Relaxed structures: R-3c Ti2O3(11-20) on P-421m AgYTe2(101)

3 cells of Ti2O3(11-20) on 2 of AgYTe2(101), with [1-100] along [10-1]; the film is strained by +3.5% and −3.6% in the plane and −0.2% along its normal. The learned potential PET-MAD placed the film on the substrate, for up to three pairs of terminations. DFT then relaxed up to 6 Å on each side of the interface, with the rest of the substrate held and the rest of the film rigid, and the same atoms of each slab alone.

The interface (24 Ag, 90 O, 48 Te, 60 Ti and 24 Y atoms), relaxed in r2SCAN+rVV10:
246
Lattice="0 8.4987 0 -14.2488 0 0 0 0 50.4" pbc="T T F"
Te -12.956 3.073 7.586
Te -5.831 3.073 7.586
Te -12.048 7.253 7.739
Te -4.923 7.253 7.739
Ag -11.047 1.191 8.489
Ag -3.922 1.191 8.489
Y -14.126 0.557 8.836
Y -7.002 0.557 8.836
Y -10.968 4.742 9.096
Y -3.844 4.742 9.096
Ag -14.207 4.212 9.835
Ag -7.082 4.212 9.835
Te -8.607 6.606 9.858
Te -1.482 6.606 9.858
Te -9.211 2.32 10.138
Te -2.087 2.32 10.138
Te -12.785 0.536 11.514
Te -5.661 0.536 11.514
Te -12.141 4.627 11.818
Te -5.016 4.627 11.818
Ag -10.642 7.089 11.801
Ag -3.518 7.089 11.801
Y -7.124 6.608 12.563
Y 0 6.608 12.563
Y -10.687 2.118 12.934
Y -3.562 2.118 12.934
Ag -7.124 1.607 13.72
Ag 0 1.607 13.72
Te -8.566 4.106 13.766
Te -1.442 4.106 13.766
Te -9.245 8.175 14.043
Te -2.12 8.175 14.043
Te -12.807 6.524 15.338
Te -5.682 6.524 15.338
Te -12.129 2.094 15.616
Te -5.004 2.094 15.616
Ag -10.687 4.593 15.662
Ag -3.562 4.593 15.662
Y -7.124 4.082 16.448
Y 0 4.082 16.448
Y -10.687 8.09 16.818
Y -3.562 8.09 16.818
Ag -7.124 7.579 17.604
Ag 0 7.579 17.604
Te -8.566 1.58 17.65
Te -1.442 1.58 17.65
Te -9.245 5.649 17.928
Te -2.12 5.649 17.928
Te -12.807 3.997 19.222
Te -5.682 3.997 19.222
Ag -10.687 2.067 19.546
Ag -3.562 2.067 19.546
Te -12.129 8.066 19.5
Te -5.004 8.066 19.5
Y -7.124 1.556 20.332
Y 0 1.556 20.332
Y -10.687 5.564 20.703
Y -3.562 5.564 20.703
Ag -7.124 5.053 21.488
Ag 0 5.053 21.488
Te -8.566 7.552 21.535
Te -1.442 7.552 21.535
Te -9.245 3.122 21.812
Te -2.12 3.122 21.812
Te -12.807 1.471 23.107
Te -5.682 1.471 23.107
Te -12.129 5.54 23.384
Te -5.004 5.54 23.384
Ag -10.687 8.039 23.431
Ag -3.562 8.039 23.431
Y -7.124 7.528 24.216
Y 0 7.528 24.216
Y -3.432 3.106 24.582
Y -10.688 3.09 24.674
Ag -7.369 2.346 25.218
Te -8.457 4.925 25.27
Ag -14.174 2.442 25.367
Te -9.51 0.484 25.746
Te -2.023 0.64 25.725
Te -1.095 5.028 25.804
Te -5.348 7.701 26.692
Ag -3.585 5.39 26.809
Te -5.189 3.145 27.084
Te -12.2 3.005 27.415
Ag -9.735 4.219 27.621
Ag -7.68 0.015 27.762
Ag -1.456 0.28 28.411
Y -6.141 5.484 28.793
Y -0.147 4.806 29.003
Y -10.732 0.784 29.133
Te -8.931 6.444 29.067
Te -13.227 7.643 29.226
Y -5.009 0.97 29.364
Te -8.058 2.252 29.418
Te -3.281 6.74 29.353
Te -2.402 2.645 29.826
O -13.195 3.676 30.371
O -5.798 5.045 30.942
O -5.904 8.068 30.891
O -10.86 2.088 30.965
O -0.98 5.239 31.054
O -5.62 2.259 31.184
O -10.752 5.144 31.186
O -10.611 7.976 31.159
O -1.179 8.121 31.33
Ti -11.769 3.627 31.681
Ti -7.074 3.704 31.845
Ti -9.44 6.432 31.807
Ti -4.886 6.682 31.794
Ti -14.033 0.794 31.857
Ti -6.944 0.899 31.879
Ti -4.487 3.649 31.878
Ti -0.164 3.71 31.927
Ti -2.081 6.537 31.861
Ti -11.958 6.596 31.91
Ti -9.685 0.955 32.031
Ti -2.363 1.01 32.08
O -3.554 5.257 32.613
O -8.335 8.014 32.629
O -8.251 2.235 32.703
O -13.052 2.338 32.703
O -13.002 5.028 32.685
O -3.484 7.954 32.652
O -8.259 5.099 32.789
O -13.01 7.963 32.912
O -3.514 2.335 32.975
O -5.874 3.73 33.424
O -10.669 6.544 33.465
O -5.923 6.652 33.547
O -5.931 0.841 33.602
O -1.07 0.928 33.555
O -10.658 3.624 33.577
O -10.643 0.964 33.704
O -1.189 3.84 33.656
O -1.137 6.497 33.663
Ti -7.273 8.001 34.343
Ti -4.582 7.962 34.345
Ti -11.995 2.335 34.406
Ti -9.3 2.326 34.421
Ti -4.872 2.33 34.449
Ti -14.042 5.132 34.394
Ti -9.602 5.124 34.358
Ti -6.957 5.145 34.366
Ti -2.524 5.198 34.367
Ti -0.107 8.007 34.439
Ti -2.193 2.358 34.483
Ti -11.688 7.941 34.452
O -3.512 0.974 35.231
O -3.563 3.692 35.249
O -8.237 3.813 35.217
O -8.304 6.492 35.192
O -13.018 6.624 35.243
O -13.016 0.819 35.253
O -8.271 0.894 35.369
O -13.028 3.732 35.371
O -3.543 6.581 35.356
O -10.649 2.332 35.994
O -1.171 5.15 35.982
O -5.915 7.972 35.963
O -5.916 5.074 36.13
O -10.635 5.211 36.133
O -1.158 2.245 36.182
O -5.899 2.383 36.156
O -10.648 7.904 36.162
O -1.15 8.046 36.161
Ti -2.464 0.89 36.948
Ti -7.214 3.723 36.948
Ti -11.964 6.556 36.948
Ti -14.09 0.895 36.953
Ti -9.589 0.895 36.95
Ti -6.965 0.901 36.957
Ti -11.714 3.734 36.957
Ti -4.591 3.728 36.953
Ti -0.09 3.728 36.95
Ti -9.34 6.561 36.953
Ti -4.84 6.56 36.95
Ti -2.215 6.566 36.957
O -8.293 2.247 37.767
O -13.015 2.377 37.766
O -13.043 5.08 37.767
O -3.516 5.21 37.766
O -3.543 7.912 37.767
O -8.266 8.043 37.766
O -3.524 2.315 37.942
O -8.273 5.148 37.942
O -13.023 7.981 37.942
O -1.155 0.897 38.538
O -5.905 3.73 38.538
O -10.655 6.563 38.538
O -10.608 0.923 38.656
O -5.939 0.869 38.659
O -10.689 3.702 38.659
O -1.109 3.756 38.656
O -1.189 6.535 38.659
O -5.859 6.589 38.656
Ti -11.936 2.264 39.43
Ti -9.367 2.353 39.441
Ti -2.437 5.097 39.43
Ti -14.116 5.186 39.441
Ti -7.187 7.93 39.43
Ti -4.617 8.019 39.441
Ti -4.868 2.304 39.514
Ti -2.189 2.324 39.515
Ti -9.618 5.137 39.514
Ti -6.939 5.157 39.515
Ti -11.689 7.99 39.515
Ti -0.118 7.97 39.514
O -13.053 0.827 40.326
O -3.505 0.969 40.328
O -3.554 3.659 40.326
O -8.254 3.802 40.328
O -8.304 6.492 40.326
O -13.004 6.635 40.328
O -8.265 0.9 40.361
O -13.015 3.733 40.361
O -3.516 6.566 40.361
O -10.656 2.317 41.07
O -1.157 5.15 41.07
O -5.906 7.983 41.07
O -1.141 2.219 41.318
O -5.909 2.41 41.331
O -5.89 5.051 41.318
O -10.658 5.243 41.331
O -10.64 7.884 41.318
O -1.159 8.076 41.331
Ti -9.516 0.925 41.85
Ti -7.041 0.872 41.864
Ti -11.791 3.705 41.864
Ti -0.017 3.758 41.85
Ti -2.292 6.538 41.864
Ti -4.766 6.591 41.85
Ti -13.892 0.829 42.074
Ti -2.654 0.965 42.067
Ti -4.393 3.662 42.074
Ti -7.404 3.798 42.067
Ti -9.142 6.495 42.074
Ti -12.154 6.631 42.067
O -8.243 2.233 42.722
O -13.066 2.398 42.724
O -12.992 5.066 42.722
O -3.567 5.231 42.724
O -3.493 7.899 42.722
O -8.316 8.064 42.724
O -3.516 2.317 42.953
O -8.266 5.15 42.953
O -13.015 7.983 42.953

The strained slab of R-3c Ti2O3(11-20) alone (90 O and 60 Ti atoms), relaxed in r2SCAN+rVV10:
150
Lattice="0 8.4987 0 -14.2488 0 0 0 0 25.6" pbc="T T F"
O -10.703 2.281 6.84
O -1.203 5.114 6.84
O -5.952 7.947 6.84
O -1.134 2.2 6.981
O -6.022 2.362 6.981
O -5.883 5.033 6.981
O -10.772 5.194 6.981
O -10.633 7.865 6.981
O -1.272 8.028 6.981
Ti -6.866 0.818 7.643
Ti -9.789 0.912 7.642
Ti -11.617 3.65 7.642
Ti -0.289 3.745 7.642
Ti -2.116 6.483 7.642
Ti -5.039 6.578 7.642
Ti -14.225 0.823 7.845
Ti -2.43 0.906 7.845
Ti -7.18 3.739 7.845
Ti -4.726 3.656 7.845
Ti -9.476 6.489 7.845
Ti -11.929 6.572 7.845
O -8.294 2.219 8.495
O -13.11 2.342 8.496
O -13.044 5.052 8.495
O -3.611 5.175 8.496
O -3.545 7.885 8.495
O -8.361 8.008 8.496
O -3.578 2.281 8.713
O -8.328 5.114 8.713
O -13.077 7.947 8.713
O -5.974 0.786 9.435
O -10.682 0.943 9.435
O -1.203 0.864 9.379
O -10.724 3.619 9.435
O -5.953 3.697 9.379
O -1.182 3.776 9.435
O -10.703 6.53 9.379
O -1.225 6.452 9.435
O -5.932 6.609 9.435
Ti -9.352 2.249 10.209
Ti -12.053 2.312 10.211
Ti -14.102 5.082 10.209
Ti -2.554 5.145 10.21
Ti -4.602 7.914 10.209
Ti -7.304 7.978 10.21
Ti -4.894 2.237 10.298
Ti -2.263 2.326 10.299
Ti -9.643 5.07 10.298
Ti -7.012 5.159 10.299
Ti -0.144 7.903 10.298
Ti -11.762 7.991 10.299
O -13.12 0.815 11.07
O -3.537 0.912 11.068
O -3.621 3.648 11.071
O -8.286 3.745 11.068
O -8.37 6.481 11.07
O -13.036 6.578 11.068
O -8.328 0.865 11.21
O -13.077 3.697 11.21
O -3.578 6.53 11.21
O -10.704 2.28 11.814
O -1.205 5.113 11.814
O -5.954 7.946 11.814
O -1.219 2.216 12.009
O -5.938 2.342 12.01
O -5.968 5.048 12.009
O -10.688 5.175 12.01
O -10.718 7.881 12.009
O -1.188 8.008 12.01
Ti -14.142 0.863 12.8
Ti -9.642 0.862 12.797
Ti -7.017 0.868 12.803
Ti -2.517 0.858 12.794
Ti -11.767 3.701 12.803
Ti -7.266 3.69 12.794
Ti -4.643 3.696 12.8
Ti -0.142 3.695 12.797
Ti -12.016 6.523 12.794
Ti -9.393 6.529 12.8
Ti -4.892 6.528 12.797
Ti -2.268 6.534 12.803
O -8.345 2.214 13.613
O -13.068 2.344 13.612
O -13.095 5.047 13.613
O -3.568 5.177 13.612
O -3.596 7.88 13.613
O -8.318 8.01 13.612
O -3.576 2.283 13.788
O -8.326 5.115 13.788
O -13.075 7.949 13.788
O -1.208 0.865 14.384
O -5.957 3.697 14.384
O -10.707 6.53 14.384
O -5.992 0.837 14.505
O -10.661 0.89 14.503
O -10.741 3.67 14.505
O -1.162 3.723 14.503
O -1.242 6.502 14.505
O -5.911 6.556 14.503
Ti -11.989 2.232 15.277
Ti -9.419 2.321 15.287
Ti -2.489 5.065 15.277
Ti -14.169 5.154 15.287
Ti -7.239 7.898 15.277
Ti -4.67 7.987 15.287
Ti -4.92 2.272 15.36
Ti -2.242 2.292 15.361
Ti -9.67 5.105 15.36
Ti -6.991 5.125 15.361
Ti -0.171 7.938 15.36
Ti -11.741 7.957 15.361
O -13.106 0.794 16.172
O -8.318 0.868 16.208
O -3.557 0.937 16.174
O -3.607 3.627 16.172
O -13.067 3.701 16.208
O -8.307 3.769 16.174
O -8.356 6.46 16.172
O -3.568 6.534 16.208
O -13.056 6.602 16.174
O -10.709 2.285 16.916
O -1.209 5.118 16.916
O -5.959 7.951 16.916
O -1.193 2.186 17.165
O -5.961 2.377 17.177
O -5.942 5.019 17.165
O -10.711 5.21 17.177
O -10.692 7.852 17.165
O -1.212 8.043 17.177
Ti -7.094 0.84 17.711
Ti -9.568 0.892 17.697
Ti -11.843 3.673 17.711
Ti -0.069 3.725 17.697
Ti -2.344 6.506 17.711
Ti -4.819 6.558 17.697
Ti -13.944 0.796 17.92
Ti -2.707 0.932 17.914
Ti -4.445 3.629 17.92
Ti -7.456 3.765 17.914
Ti -9.195 6.462 17.92
Ti -12.206 6.598 17.914
O -8.295 2.201 18.569
O -13.118 2.366 18.57
O -13.045 5.034 18.569
O -3.619 5.199 18.57
O -3.546 7.867 18.569
O -8.369 8.032 18.57
O -3.568 2.285 18.8
O -8.318 5.118 18.8
O -13.068 7.951 18.8
